Relaxed structures from a DFT study of Hf(OtBu)4 adsorbed on bare TiN(100)

They can include metastable forms and reference structures, such as a clean host or a free molecule. Learned potentials proposed many of the starting structures, and made any amorphous part.

A slab (C16H36HfN80O4Ti80), relaxed in r2SCAN+rVV10 with the first 80 atoms held:
217
Lattice="13.3585 0 0 0 13.3585 0 0 0 30" pbc="T T F"
N 0 0 5
N 6.679 0 5
Ti 4.676 0.668 5
Ti 11.355 0.668 5
N 2.672 1.336 5
N 9.351 1.336 5
Ti 0.668 2.004 5
Ti 7.347 2.004 5
N 5.343 2.672 5
N 12.023 2.672 5
Ti 3.34 3.34 5
Ti 10.019 3.34 5
N 1.336 4.008 5
N 8.015 4.008 5
Ti 6.011 4.676 5
Ti 12.691 4.676 5
N 4.008 5.343 5
N 10.687 5.343 5
Ti 2.004 6.011 5
Ti 8.683 6.011 5
N 0 6.679 5
N 6.679 6.679 5
Ti 4.676 7.347 5
Ti 11.355 7.347 5
N 2.672 8.015 5
N 9.351 8.015 5
Ti 0.668 8.683 5
Ti 7.347 8.683 5
N 5.343 9.351 5
N 12.023 9.351 5
Ti 3.34 10.019 5
Ti 10.019 10.019 5
N 1.336 10.687 5
N 8.015 10.687 5
Ti 6.011 11.355 5
Ti 12.691 11.355 5
N 4.008 12.023 5
N 10.687 12.023 5
Ti 2.004 12.691 5
Ti 8.683 12.691 5
Ti 0 0 7.112
Ti 6.679 0 7.112
N 4.676 0.668 7.112
N 11.355 0.668 7.112
Ti 2.672 1.336 7.112
Ti 9.351 1.336 7.112
N 0.668 2.004 7.112
N 7.347 2.004 7.112
Ti 5.343 2.672 7.112
Ti 12.023 2.672 7.112
N 3.34 3.34 7.112
N 10.019 3.34 7.112
Ti 1.336 4.008 7.112
Ti 8.015 4.008 7.112
N 6.011 4.676 7.112
N 12.691 4.676 7.112
Ti 4.008 5.343 7.112
Ti 10.687 5.343 7.112
N 2.004 6.011 7.112
N 8.683 6.011 7.112
Ti 0 6.679 7.112
Ti 6.679 6.679 7.112
N 4.676 7.347 7.112
N 11.355 7.347 7.112
Ti 2.672 8.015 7.112
Ti 9.351 8.015 7.112
N 0.668 8.683 7.112
N 7.347 8.683 7.112
Ti 5.343 9.351 7.112
Ti 12.023 9.351 7.112
N 3.34 10.019 7.112
N 10.019 10.019 7.112
Ti 1.336 10.687 7.112
Ti 8.015 10.687 7.112
N 6.011 11.355 7.112
N 12.691 11.355 7.112
Ti 4.008 12.023 7.112
Ti 10.687 12.023 7.112
N 2.004 12.691 7.112
N 8.683 12.691 7.112
N 0 0.002 9.232
N 6.678 0.002 9.235
Ti 4.67 0.677 9.216
Ti 11.348 0.66 9.214
N 2.674 1.34 9.229
N 9.353 1.337 9.235
Ti 0.682 2.025 9.236
Ti 7.355 1.997 9.214
N 5.343 2.676 9.235
N 12.027 2.672 9.235
Ti 10.028 3.345 9.216
Ti 3.328 3.364 9.232
N 8.013 4.007 9.233
Ti 5.99 4.69 9.236
Ti 12.715 4.688 9.232
N 10.691 5.341 9.229
Ti 8.683 6.011 9.217
N 6.675 6.682 9.229
Ti 4.651 7.335 9.232
Ti 11.376 7.333 9.236
N 9.353 8.015 9.233
Ti 0.68 8.658 9.232
Ti 7.338 8.678 9.216
N 12.023 9.347 9.235
N 5.339 9.351 9.235
Ti 3.325 9.998 9.236
Ti 10.011 10.026 9.214
N 1.333 10.683 9.229
N 8.013 10.685 9.235
Ti 12.696 11.346 9.216
Ti 6.018 11.362 9.214
N 4.008 12.021 9.233
N 10.688 12.021 9.235
Ti 2.004 12.691 9.217
Ti 8.683 12.691 9.213
N 1.339 4.014 9.269
N 4.001 5.347 9.269
N 0.007 6.676 9.269
N 2.668 8.008 9.269
Ti 2.004 6.011 9.417
Ti 6.68 0.001 11.227
Ti 13.352 0 11.215
Ti 2.691 1.315 11.234
Ti 9.352 1.335 11.227
Ti 5.356 2.648 11.218
Ti 11.999 2.659 11.218
Ti 8.015 4.001 11.215
Ti 10.666 5.324 11.234
Ti 6.7 6.699 11.234
Ti 9.351 8.022 11.215
Ti 5.367 9.363 11.218
Ti 12.011 9.374 11.218
Ti 1.316 10.707 11.234
Ti 8.014 10.688 11.227
Ti 4.014 12.022 11.215
Ti 10.686 12.022 11.227
N 3.362 3.321 11.347
N 12.672 4.652 11.347
N 4.694 7.37 11.347
N 0.645 8.702 11.347
N 4.685 0.662 11.388
N 11.348 0.663 11.387
N 0.651 1.969 11.362
N 7.352 1.997 11.387
N 10.014 3.33 11.388
Ti 1.307 3.902 11.382
N 6.046 4.659 11.363
Ti 4.113 5.315 11.383
N 8.683 6.011 11.377
Ti 13.253 6.707 11.383
N 11.32 7.364 11.362
Ti 2.7 8.12 11.383
N 7.353 8.693 11.388
N 10.014 10.026 11.387
N 3.357 10.053 11.363
N 6.019 11.36 11.387
N 12.681 11.36 11.388
N 2.004 12.69 11.377
N 8.683 12.691 11.386
N 2.004 6.011 11.511
H 1.847 1.129 13.38
H 6.88 5.863 13.386
H 10.483 6.163 13.383
H 2.159 10.885 13.386
Hf 2.003 6.009 13.506
O 1.434 3.995 13.609
O 4.016 5.441 13.61
O 13.348 6.577 13.609
O 2.571 8.022 13.61
H 12.979 2.05 13.694
H 3.269 2.186 13.728
H 5.966 3.633 13.695
H 11.54 4.741 13.728
H 5.819 7.28 13.733
H 11.402 8.389 13.699
H 0.736 9.831 13.734
H 4.386 9.964 13.703
C 2.336 1.775 14.119
C 11.13 5.673 14.121
C 6.232 6.349 14.125
C 1.67 10.24 14.125
C 1.402 2.914 14.549
C 5.095 5.41 14.552
C 12.269 6.607 14.55
C 2.603 9.099 14.553
C 13.331 2.392 14.671
C 5.621 3.982 14.672
C 11.746 8.036 14.675
C 4.032 9.62 14.679
H 2.575 1.132 14.97
H 12.654 3.163 15.039
H 4.851 3.302 15.037
H 10.487 5.434 14.972
H 6.874 6.589 14.976
H 12.517 8.714 15.042
H 4.708 8.848 15.046
H 1.433 10.884 14.977
H 13.29 1.541 15.356
H 6.471 3.942 15.359
H 10.896 8.076 15.362
H 4.073 10.47 15.366
C 1.901 3.409 15.907
H 2.976 3.576 15.87
H 12.934 5.032 15.868
C 4.597 5.904 15.911
C 12.766 6.107 15.907
H 4.426 6.978 15.877
H 1.027 8.435 15.871
C 2.102 8.601 15.909
H 1.409 4.336 16.205
H 3.672 5.408 16.206
H 0.335 6.599 16.204
H 2.592 7.672 16.204
H 1.705 2.665 16.683
H 5.341 5.709 16.686
H 12.024 6.301 16.684
H 2.298 9.341 16.688

A slab (C16H36HfN80O4Ti80), relaxed in r2SCAN+rVV10 with the first 80 atoms held:
217
Lattice="13.3585 0 0 0 13.3585 0 0 0 30" pbc="T T F"
N 0 0 5
N 6.679 0 5
Ti 4.676 0.668 5
Ti 11.355 0.668 5
N 2.672 1.336 5
N 9.351 1.336 5
Ti 0.668 2.004 5
Ti 7.347 2.004 5
N 5.343 2.672 5
N 12.023 2.672 5
Ti 3.34 3.34 5
Ti 10.019 3.34 5
N 1.336 4.008 5
N 8.015 4.008 5
Ti 6.011 4.676 5
Ti 12.691 4.676 5
N 4.008 5.343 5
N 10.687 5.343 5
Ti 2.004 6.011 5
Ti 8.683 6.011 5
N 0 6.679 5
N 6.679 6.679 5
Ti 4.676 7.347 5
Ti 11.355 7.347 5
N 2.672 8.015 5
N 9.351 8.015 5
Ti 0.668 8.683 5
Ti 7.347 8.683 5
N 5.343 9.351 5
N 12.023 9.351 5
Ti 3.34 10.019 5
Ti 10.019 10.019 5
N 1.336 10.687 5
N 8.015 10.687 5
Ti 6.011 11.355 5
Ti 12.691 11.355 5
N 4.008 12.023 5
N 10.687 12.023 5
Ti 2.004 12.691 5
Ti 8.683 12.691 5
Ti 0 0 7.112
Ti 6.679 0 7.112
N 4.676 0.668 7.112
N 11.355 0.668 7.112
Ti 2.672 1.336 7.112
Ti 9.351 1.336 7.112
N 0.668 2.004 7.112
N 7.347 2.004 7.112
Ti 5.343 2.672 7.112
Ti 12.023 2.672 7.112
N 3.34 3.34 7.112
N 10.019 3.34 7.112
Ti 1.336 4.008 7.112
Ti 8.015 4.008 7.112
N 6.011 4.676 7.112
N 12.691 4.676 7.112
Ti 4.008 5.343 7.112
Ti 10.687 5.343 7.112
N 2.004 6.011 7.112
N 8.683 6.011 7.112
Ti 0 6.679 7.112
Ti 6.679 6.679 7.112
N 4.676 7.347 7.112
N 11.355 7.347 7.112
Ti 2.672 8.015 7.112
Ti 9.351 8.015 7.112
N 0.668 8.683 7.112
N 7.347 8.683 7.112
Ti 5.343 9.351 7.112
Ti 12.023 9.351 7.112
N 3.34 10.019 7.112
N 10.019 10.019 7.112
Ti 1.336 10.687 7.112
Ti 8.015 10.687 7.112
N 6.011 11.355 7.112
N 12.691 11.355 7.112
Ti 4.008 12.023 7.112
Ti 10.687 12.023 7.112
N 2.004 12.691 7.112
N 8.683 12.691 7.112
N 6.681 0.001 9.232
Ti 11.367 0.644 9.232
Ti 4.667 0.663 9.216
N 2.668 1.336 9.235
N 9.351 1.332 9.235
Ti 0.654 1.983 9.236
Ti 7.34 2.011 9.214
N 5.341 2.67 9.235
N 12.02 2.668 9.229
Ti 3.347 3.347 9.214
Ti 10.024 3.331 9.216
N 1.336 4.006 9.233
N 8.017 4.005 9.235
Ti 6.011 4.676 9.213
Ti 12.691 4.675 9.217
N 4.006 5.346 9.235
N 10.687 5.345 9.233
Ti 1.999 6.02 9.216
Ti 8.676 6.004 9.214
N 0.003 6.683 9.229
N 6.682 6.681 9.235
Ti 4.683 7.34 9.214
Ti 11.369 7.368 9.236
N 2.672 8.019 9.235
N 9.355 8.015 9.235
Ti 0.656 8.707 9.232
Ti 7.356 8.688 9.216
N 5.341 9.351 9.232
Ti 3.319 10.033 9.236
Ti 10.043 10.031 9.232
N 8.019 10.684 9.229
Ti 6.012 11.355 9.217
N 4.004 12.025 9.229
Ti 1.98 12.678 9.232
Ti 8.704 12.677 9.235
N 12.026 9.358 9.268
N 1.329 10.69 9.269
N 10.694 12.02 9.269
N 13.355 13.352 9.268
Ti 12.691 11.355 9.417
Ti 6.68 0.007 11.215
Ti 2.695 1.348 11.218
Ti 9.339 1.359 11.218
Ti 5.343 2.673 11.227
Ti 12.004 2.692 11.234
Ti 1.343 4.007 11.215
Ti 8.014 4.007 11.227
Ti 4.009 5.344 11.227
Ti 10.68 5.344 11.215
Ti 0.02 6.658 11.234
Ti 6.68 6.678 11.227
Ti 2.684 7.992 11.218
Ti 9.328 8.003 11.218
Ti 5.343 9.344 11.215
Ti 7.995 10.668 11.234
Ti 4.029 12.042 11.234
N 11.332 0.687 11.347
N 0.691 8.664 11.347
N 10 9.996 11.348
N 2.023 12.713 11.347
Ti 0.029 0.105 11.382
N 4.681 0.677 11.388
N 0.685 2.038 11.362
N 7.342 2.011 11.386
N 3.347 3.345 11.387
N 10.009 3.345 11.388
N 6.011 4.676 11.386
N 12.691 4.676 11.378
N 2.014 6.006 11.389
N 8.676 6.007 11.387
N 4.681 7.34 11.387
N 11.338 7.313 11.361
N 7.342 8.674 11.388
Ti 11.995 9.245 11.382
N 3.374 10.002 11.361
Ti 1.442 10.659 11.382
N 6.012 11.355 11.377
Ti 10.582 12.052 11.381
N 8.649 12.708 11.362
N 12.691 11.355 11.511
H 12.857 2.875 13.385
H 12.523 6.475 13.386
H 4.214 11.185 13.384
H 7.814 11.53 13.384
Hf 12.692 11.354 13.506
O 13.261 0.009 13.602
O 12.122 9.341 13.605
O 1.346 10.787 13.611
O 10.68 11.924 13.613
H 8.749 0.39 13.686
H 11.433 1.825 13.735
H 1.722 1.952 13.693
H 10.298 7.407 13.691
H 0.59 7.521 13.741
H 3.282 8.962 13.69
H 8.859 10.104 13.738
H 3.166 12.611 13.735
C 12.369 2.23 14.124
C 13.01 7.119 14.127
C 8.454 11.041 14.127
C 3.571 11.674 14.124
C 13.299 1.085 14.546
C 12.081 8.265 14.548
C 2.426 10.745 14.55
C 9.6 11.969 14.553
C 9.088 0.044 14.665
C 1.373 1.601 14.668
C 10.648 7.751 14.667
C 2.941 9.312 14.668
H 9.865 0.719 15.028
H 2.047 0.821 15.024
H 12.137 2.872 14.978
H 13.238 6.476 14.982
H 9.975 8.528 15.029
H 2.165 8.639 15.032
H 7.809 10.809 14.978
H 4.215 11.907 14.976
H 8.238 0.097 15.35
H 1.421 2.444 15.362
H 10.6 6.904 15.356
H 3.79 9.264 15.354
H 11.727 0.42 15.864
C 12.802 0.583 15.902
C 12.576 8.765 15.905
H 0.293 8.925 15.873
H 10.241 10.397 15.888
C 1.935 11.24 15.912
C 10.089 11.474 15.915
H 1.775 12.317 15.882
H 12.089 9.699 16.19
H 1.005 10.752 16.206
H 11.024 11.955 16.208
H 13.291 13.009 16.189
H 13.001 1.318 16.684
H 12.37 8.03 16.686
H 2.678 11.035 16.685
H 9.349 11.688 16.689

The free adsorbate (C16H36HfO4), relaxed in r2SCAN+rVV10:
57
C16H36HfO4
Hf 0.005 0 -0.206
C -3.233 1.954 1.62
C -2.65 0.545 1.672
C -3.621 -0.464 1.066
C -2.295 0.16 3.105
O -1.463 0.536 0.908
H -4.156 2.018 2.199
H -2.516 2.67 2.026
H -3.451 2.231 0.587
H -3.182 -1.463 1.083
H -3.836 -0.202 0.028
H -4.561 -0.489 1.621
H -1.852 -0.838 3.125
H -3.181 0.16 3.743
H -1.571 0.866 3.513
C 0.375 3.743 -0.562
C 0.616 2.823 -1.756
C 2.01 3.042 -2.334
C -0.452 3.04 -2.824
O 0.532 1.483 -1.315
H 1.132 3.566 0.205
H 0.419 4.793 -0.856
H -0.608 3.543 -0.129
H 2.13 4.067 -2.691
H 2.765 2.848 -1.57
H 2.181 2.359 -3.167
H -0.298 2.346 -3.652
H -1.444 2.862 -2.404
H -0.417 4.06 -3.212
C -0.319 -3.753 -0.605
C -0.602 -2.816 -1.776
C 0.438 -3.002 -2.877
C -2.009 -3.04 -2.32
O -0.521 -1.483 -1.314
H -0.359 -4.799 -0.917
H 0.673 -3.549 -0.195
H -1.057 -3.599 0.184
H 1.439 -2.82 -2.48
H 0.255 -2.295 -3.688
H 0.404 -4.015 -3.282
H -2.127 -4.06 -2.692
H -2.745 -2.869 -1.532
H -2.21 -2.345 -3.136
C 3.644 0.424 1.095
C 2.64 -0.551 1.702
C 2.267 -0.13 3.121
C 3.192 -1.974 1.689
O 1.467 -0.532 0.916
H 4.573 0.44 1.669
H 3.873 0.136 0.068
H 3.226 1.432 1.083
H 3.141 -0.137 3.775
H 1.52 -0.813 3.529
H 1.846 0.877 3.113
H 4.102 -2.046 2.287
H 3.423 -2.275 0.666
H 2.452 -2.666 2.094

A slab (C16H36HfN80O4Ti80), relaxed in rev-vdW-DF2 with the first 80 atoms held:
217
Lattice="13.3772 0 0 0 13.3772 0 0 0 30.042" pbc="T T F"
N 0 0 5.007
N 6.688 0 5.007
Ti 4.683 0.669 5.007
Ti 11.371 0.669 5.007
N 2.676 1.338 5.007
N 9.364 1.338 5.007
Ti 0.669 2.007 5.007
Ti 7.357 2.007 5.007
N 5.351 2.676 5.007
N 12.04 2.676 5.007
Ti 3.345 3.345 5.007
Ti 10.033 3.345 5.007
N 1.338 4.014 5.007
N 8.026 4.014 5.007
Ti 6.019 4.683 5.007
Ti 12.709 4.683 5.007
N 4.014 5.351 5.007
N 10.702 5.351 5.007
Ti 2.007 6.019 5.007
Ti 8.695 6.019 5.007
N 0 6.688 5.007
N 6.688 6.688 5.007
Ti 4.683 7.357 5.007
Ti 11.371 7.357 5.007
N 2.676 8.026 5.007
N 9.364 8.026 5.007
Ti 0.669 8.695 5.007
Ti 7.357 8.695 5.007
N 5.351 9.364 5.007
N 12.04 9.364 5.007
Ti 3.345 10.033 5.007
Ti 10.033 10.033 5.007
N 1.338 10.702 5.007
N 8.026 10.702 5.007
Ti 6.019 11.371 5.007
Ti 12.709 11.371 5.007
N 4.014 12.04 5.007
N 10.702 12.04 5.007
Ti 2.007 12.709 5.007
Ti 8.695 12.709 5.007
Ti 0 0 7.122
Ti 6.688 0 7.122
N 4.683 0.669 7.122
N 11.371 0.669 7.122
Ti 2.676 1.338 7.122
Ti 9.364 1.338 7.122
N 0.669 2.007 7.122
N 7.357 2.007 7.122
Ti 5.351 2.676 7.122
Ti 12.04 2.676 7.122
N 3.345 3.345 7.122
N 10.033 3.345 7.122
Ti 1.338 4.014 7.122
Ti 8.026 4.014 7.122
N 6.019 4.683 7.122
N 12.709 4.683 7.122
Ti 4.014 5.351 7.122
Ti 10.702 5.351 7.122
N 2.007 6.019 7.122
N 8.695 6.019 7.122
Ti 0 6.688 7.122
Ti 6.688 6.688 7.122
N 4.683 7.357 7.122
N 11.371 7.357 7.122
Ti 2.676 8.026 7.122
Ti 9.364 8.026 7.122
N 0.669 8.695 7.122
N 7.357 8.695 7.122
Ti 5.351 9.364 7.122
Ti 12.04 9.364 7.122
N 3.345 10.033 7.122
N 10.033 10.033 7.122
Ti 1.338 10.702 7.122
Ti 8.026 10.702 7.122
N 6.019 11.371 7.122
N 12.709 11.371 7.122
Ti 4.014 12.04 7.122
Ti 10.702 12.04 7.122
N 2.007 12.709 7.122
N 8.695 12.709 7.122
N 0 0.002 9.245
N 6.688 0.002 9.249
Ti 4.678 0.676 9.225
Ti 11.364 0.662 9.223
N 2.679 1.342 9.241
N 9.366 1.339 9.249
Ti 0.682 2.027 9.245
Ti 7.364 2 9.223
N 5.35 2.679 9.247
N 12.043 2.676 9.247
Ti 10.04 3.348 9.225
Ti 3.332 3.37 9.246
N 8.024 4.013 9.245
Ti 6 4.695 9.245
Ti 12.734 4.695 9.246
N 10.706 5.348 9.241
Ti 8.695 6.02 9.226
N 6.685 6.691 9.241
Ti 4.656 7.345 9.246
Ti 11.391 7.344 9.245
N 9.366 8.027 9.245
Ti 0.682 8.669 9.245
Ti 7.35 8.691 9.225
N 5.347 9.363 9.248
N 12.04 9.36 9.247
Ti 3.331 10.012 9.245
Ti 10.026 10.039 9.223
N 1.335 10.698 9.241
N 8.024 10.701 9.249
Ti 6.026 11.377 9.223
Ti 12.712 11.363 9.225
N 4.014 12.037 9.245
N 10.703 12.038 9.249
Ti 2.007 12.709 9.226
Ti 8.695 12.708 9.223
N 1.341 4.02 9.282
N 4.006 5.354 9.282
N 0.007 6.685 9.282
N 2.672 8.019 9.282
Ti 2.007 6.02 9.425
Ti 6.691 0 11.243
Ti 13.37 0 11.228
Ti 2.695 1.317 11.245
Ti 9.365 1.336 11.243
Ti 5.363 2.652 11.233
Ti 12.016 2.663 11.232
Ti 8.027 4.006 11.228
Ti 10.681 5.332 11.245
Ti 6.71 6.708 11.245
Ti 9.364 8.034 11.228
Ti 5.374 9.376 11.233
Ti 12.028 9.387 11.233
Ti 1.319 10.723 11.245
Ti 8.026 10.704 11.243
Ti 4.02 12.04 11.229
Ti 10.7 12.039 11.243
N 4.691 0.664 11.402
N 11.364 0.664 11.4
N 0.652 1.973 11.377
N 7.362 2 11.4
N 3.367 3.324 11.367
N 10.028 3.335 11.402
Ti 1.311 3.908 11.397
N 6.054 4.665 11.377
N 12.688 4.659 11.367
Ti 4.119 5.324 11.398
N 8.695 6.02 11.391
Ti 13.272 6.716 11.398
N 4.703 7.38 11.367
N 11.337 7.374 11.377
Ti 2.703 8.132 11.398
N 0.646 8.716 11.367
N 7.362 8.704 11.402
N 10.028 10.04 11.4
N 3.361 10.067 11.378
N 6.027 11.375 11.4
N 12.7 11.376 11.402
N 2.007 12.708 11.391
N 8.695 12.708 11.4
N 2.007 6.019 11.524
H 1.822 1.121 13.403
H 6.903 5.833 13.406
H 10.487 6.203 13.403
H 2.191 10.913 13.408
Hf 2.007 6.018 13.531
O 1.442 3.996 13.64
O 4.029 5.454 13.641
O 13.362 6.583 13.64
O 2.572 8.04 13.639
H 12.967 2.064 13.702
H 5.958 3.6 13.702
H 11.428 8.434 13.707
H 4.424 9.973 13.71
H 3.263 2.155 13.792
H 11.521 4.761 13.79
H 5.871 7.274 13.798
H 0.749 9.882 13.802
C 2.308 1.756 14.164
C 11.122 5.715 14.163
C 6.269 6.318 14.168
C 1.707 10.279 14.171
C 1.381 2.91 14.585
C 5.113 5.391 14.588
C 12.276 6.641 14.586
C 2.632 9.122 14.588
C 13.315 2.407 14.689
C 5.616 3.947 14.689
C 11.773 8.085 14.692
C 4.076 9.624 14.695
H 2.52 1.094 15.019
H 12.639 3.195 15.048
H 4.827 3.272 15.048
H 10.461 5.502 15.019
H 6.93 6.528 15.024
H 4.751 8.834 15.05
H 1.499 10.94 15.027
H 12.562 8.76 15.05
H 13.25 1.552 15.381
H 6.471 3.881 15.381
H 10.919 8.149 15.386
H 4.141 10.476 15.392
H 2.951 3.552 15.944
H 12.92 5.069 15.94
H 4.472 6.96 15.949
H 1.06 8.477 15.943
C 1.866 3.398 15.958
C 4.625 5.874 15.96
C 12.765 6.154 15.957
C 2.146 8.629 15.958
H 2.634 7.688 16.247
H 1.375 4.336 16.251
H 3.686 5.384 16.252
H 0.326 6.645 16.252
H 1.643 2.649 16.733
H 5.374 5.649 16.735
H 12.016 6.373 16.733
H 2.369 9.373 16.738

A slab (C16H36HfN80O4Ti80), relaxed in vdW-DF2 with the first 80 atoms held:
217
Lattice="13.6898 0 0 0 13.6898 0 0 0 30.744" pbc="T T F"
N 0 0 5.124
N 6.845 0 5.124
Ti 4.792 0.685 5.124
Ti 11.637 0.685 5.124
N 2.738 1.369 5.124
N 9.583 1.369 5.124
Ti 0.685 2.054 5.124
Ti 7.529 2.054 5.124
N 5.476 2.738 5.124
N 12.321 2.738 5.124
Ti 3.423 3.423 5.124
Ti 10.268 3.423 5.124
N 1.369 4.107 5.124
N 8.214 4.107 5.124
Ti 6.16 4.792 5.124
Ti 13.006 4.792 5.124
N 4.107 5.476 5.124
N 10.952 5.476 5.124
Ti 2.054 6.16 5.124
Ti 8.898 6.16 5.124
N 0 6.845 5.124
N 6.845 6.845 5.124
Ti 4.792 7.529 5.124
Ti 11.637 7.529 5.124
N 2.738 8.214 5.124
N 9.583 8.214 5.124
Ti 0.685 8.898 5.124
Ti 7.529 8.898 5.124
N 5.476 9.583 5.124
N 12.321 9.583 5.124
Ti 3.423 10.268 5.124
Ti 10.268 10.268 5.124
N 1.369 10.952 5.124
N 8.214 10.952 5.124
Ti 6.16 11.637 5.124
Ti 13.006 11.637 5.124
N 4.107 12.321 5.124
N 10.952 12.321 5.124
Ti 2.054 13.006 5.124
Ti 8.898 13.006 5.124
Ti 0 0 7.288
Ti 6.845 0 7.288
N 4.792 0.685 7.288
N 11.637 0.685 7.288
Ti 2.738 1.369 7.288
Ti 9.583 1.369 7.288
N 0.685 2.054 7.288
N 7.529 2.054 7.288
Ti 5.476 2.738 7.288
Ti 12.321 2.738 7.288
N 3.423 3.423 7.288
N 10.268 3.423 7.288
Ti 1.369 4.107 7.288
Ti 8.214 4.107 7.288
N 6.16 4.792 7.288
N 13.006 4.792 7.288
Ti 4.107 5.476 7.288
Ti 10.952 5.476 7.288
N 2.054 6.16 7.288
N 8.898 6.16 7.288
Ti 0 6.845 7.288
Ti 6.845 6.845 7.288
N 4.792 7.529 7.288
N 11.637 7.529 7.288
Ti 2.738 8.214 7.288
Ti 9.583 8.214 7.288
N 0.685 8.898 7.288
N 7.529 8.898 7.288
Ti 5.476 9.583 7.288
Ti 12.321 9.583 7.288
N 3.423 10.268 7.288
N 10.268 10.268 7.288
Ti 1.369 10.952 7.288
Ti 8.214 10.952 7.288
N 6.16 11.637 7.288
N 13.006 11.637 7.288
Ti 4.107 12.321 7.288
Ti 10.952 12.321 7.288
N 2.054 13.006 7.288
N 8.898 13.006 7.288
Ti 4.79 0.692 9.438
Ti 11.627 0.676 9.437
Ti 7.538 2.044 9.437
Ti 10.275 3.424 9.437
Ti 8.899 6.16 9.435
Ti 7.522 8.897 9.437
Ti 10.259 10.277 9.437
Ti 6.17 11.645 9.437
Ti 13.007 11.629 9.437
Ti 2.054 13.005 9.435
Ti 8.898 13.005 9.441
N 6.844 0.001 9.476
N 13.688 0.003 9.47
N 2.742 1.373 9.466
N 9.584 1.37 9.476
Ti 0.698 2.081 9.468
N 5.474 2.741 9.474
N 12.324 2.74 9.474
Ti 3.403 3.463 9.479
N 1.374 4.117 9.519
N 8.211 4.106 9.47
Ti 6.133 4.805 9.469
Ti 13.046 4.811 9.479
N 4.097 5.481 9.519
N 10.956 5.473 9.466
N 0.01 6.84 9.519
N 6.841 6.848 9.466
Ti 4.751 7.51 9.479
Ti 11.664 7.516 9.468
N 2.733 8.204 9.519
N 9.586 8.215 9.47
Ti 0.704 8.858 9.479
N 5.473 9.581 9.474
N 12.323 9.58 9.474
Ti 3.409 10.24 9.468
N 1.366 10.948 9.466
N 8.213 10.951 9.476
N 4.109 12.318 9.47
N 10.953 12.32 9.476
Ti 2.054 6.16 9.694
Ti 13.681 0.01 11.494
Ti 2.769 1.329 11.504
Ti 9.58 1.368 11.513
Ti 5.486 2.701 11.5
Ti 12.284 2.728 11.5
Ti 8.204 4.098 11.494
Ti 10.912 5.445 11.504
Ti 6.885 6.876 11.504
Ti 9.592 8.223 11.494
Ti 5.513 9.593 11.5
Ti 12.311 9.62 11.5
Ti 1.338 10.992 11.504
Ti 8.217 10.953 11.513
Ti 4.116 12.311 11.494
Ti 10.95 12.324 11.513
Ti 6.846 13.687 11.513
N 0.666 2.015 11.644
N 3.447 3.392 11.632
N 6.199 4.773 11.644
N 12.975 4.767 11.632
N 8.899 6.16 11.643
N 11.598 7.548 11.644
N 4.822 7.554 11.632
N 0.66 8.929 11.632
N 3.441 10.306 11.644
N 2.054 13.005 11.643
N 4.801 0.675 11.655
N 11.626 0.682 11.653
N 7.532 2.043 11.653
N 10.258 3.414 11.655
Ti 1.342 3.963 11.692
Ti 4.25 5.449 11.692
Ti 13.546 6.872 11.692
Ti 2.765 8.357 11.692
N 7.538 8.907 11.655
N 10.265 10.278 11.653
N 6.171 11.639 11.653
N 12.996 11.646 11.655
N 8.899 13.005 11.653
N 2.054 6.16 11.85
H 1.863 1.25 13.792
H 6.964 5.97 13.791
H 10.832 6.351 13.791
H 2.244 11.071 13.792
Hf 2.053 6.16 13.879
O 1.495 4.1 14.012
O 4.114 5.602 14.013
O 13.683 6.719 14.013
O 2.612 8.221 14.012
H 13.267 2.208 14.106
H 6.006 3.685 14.106
H 11.791 8.636 14.106
H 4.529 10.113 14.107
H 3.295 2.188 14.315
H 11.77 4.919 14.315
H 6.026 7.402 14.315
H 0.812 10.133 14.315
C 2.307 1.829 14.605
C 11.411 5.907 14.604
C 6.386 6.414 14.604
C 1.8 10.492 14.605
C 1.393 3.017 14.998
C 5.198 5.5 14.998
C 12.599 6.821 14.998
C 2.714 9.304 14.998
C 13.614 2.548 15.084
C 5.667 4.031 15.084
C 12.13 8.29 15.084
C 4.183 9.773 15.085
H 2.422 1.142 15.449
H 4.862 3.379 15.426
H 12.962 3.353 15.426
H 10.724 5.791 15.448
H 7.073 6.53 15.448
H 12.934 8.942 15.426
H 4.835 8.969 15.426
H 1.684 11.179 15.449
H 13.519 1.71 15.782
H 6.505 3.937 15.781
H 11.291 8.384 15.781
H 4.277 10.611 15.782
C 1.866 3.521 16.383
H 2.948 3.645 16.395
H 13.226 5.266 16.396
C 4.695 5.974 16.383
C 13.102 6.348 16.383
H 4.57 7.054 16.396
H 1.159 8.676 16.395
C 2.24 8.8 16.383
H 1.4 4.47 16.648
H 3.747 5.506 16.65
H 0.36 6.815 16.65
H 2.707 7.851 16.648
H 1.607 2.795 17.158
H 5.422 5.714 17.157
H 12.374 6.607 17.157
H 2.5 9.526 17.158
